Relaxed surfaces of Ga4Sc2O9 (C2/m)

Miller indices refer to the conventional cell with roughly a = 37.8 Å, b = 3.1 Å, c = 5.9 Å, beta = 102.7°. A slab's termination, or an adsorbate's site, needn't be the most stable one. Unless it was free, the lattice is the bulk crystal's, which may come from another functional.

A (100) slab with H added as an adsorbate (Ga16HO36Sc8, net moment 0.7 μB), relaxed in r2SCAN with the first 46 atoms held:
61
Lattice="-6.2593 0 0 -3.1296 -5.9089 0 0 0 31.3911" pbc="T T F"
O -6.259 -2.992 6.33
O -3.13 -2.992 6.33
O -6.259 -0.318 6.299
O -3.13 -0.318 6.299
Sc -4.694 -1.649 6.575
Sc -1.565 -1.649 6.575
Ga -6.259 -4.616 7.18
Ga -3.13 -4.616 7.18
O -7.824 -4.636 8.218
O -4.694 -4.636 8.218
O -4.694 -1.62 8.603
O -1.565 -1.62 8.603
Ga -6.259 -1.665 9.608
Ga -3.13 -1.665 9.608
Sc -7.824 -4.564 10.306
Sc -4.694 -4.564 10.306
O -6.259 -3.277 10.432
O -3.13 -3.277 10.432
O -6.259 -0.113 10.589
O -3.13 -0.113 10.589
O -7.824 -4.796 12.452
O -4.694 -4.796 12.452
O -4.694 -1.508 12.543
O -1.565 -1.508 12.543
Ga -6.259 -0.304 12.613
Ga -3.13 -0.304 12.613
Ga -7.824 -3.165 13.376
Ga -4.694 -3.165 13.376
O -6.259 -3.195 14.361
O -3.13 -3.195 14.361
O -6.259 -0.17 14.53
O -3.13 -0.17 14.53
Ga -4.694 -0.199 15.515
Ga -1.565 -0.199 15.515
Ga -6.259 -3.06 16.278
Ga -3.13 -3.06 16.278
O -4.694 -1.856 16.348
O -1.565 -1.856 16.348
O -7.824 -4.477 16.439
O -4.694 -4.477 16.439
O -6.259 -3.252 18.302
O -3.13 -3.252 18.302
O -6.259 -0.088 18.459
O -3.13 -0.088 18.459
Sc -7.824 -4.71 18.585
Sc -4.694 -4.71 18.585
Ga -6.259 -1.707 19.289
Ga -3.13 -1.698 19.289
O -4.692 -1.731 20.343
O -1.568 -1.731 20.343
O -7.807 -4.6 20.694
O -4.711 -4.6 20.694
Ga -3.129 -4.703 21.627
Ga -6.259 -4.628 21.755
Sc -4.741 -1.639 22.357
Sc -1.518 -1.639 22.358
O -3.129 -0.383 22.581
O -6.259 -0.337 22.629
O -6.259 -3.012 22.652
O -3.13 -3.145 22.815
H -3.129 -3.454 23.744
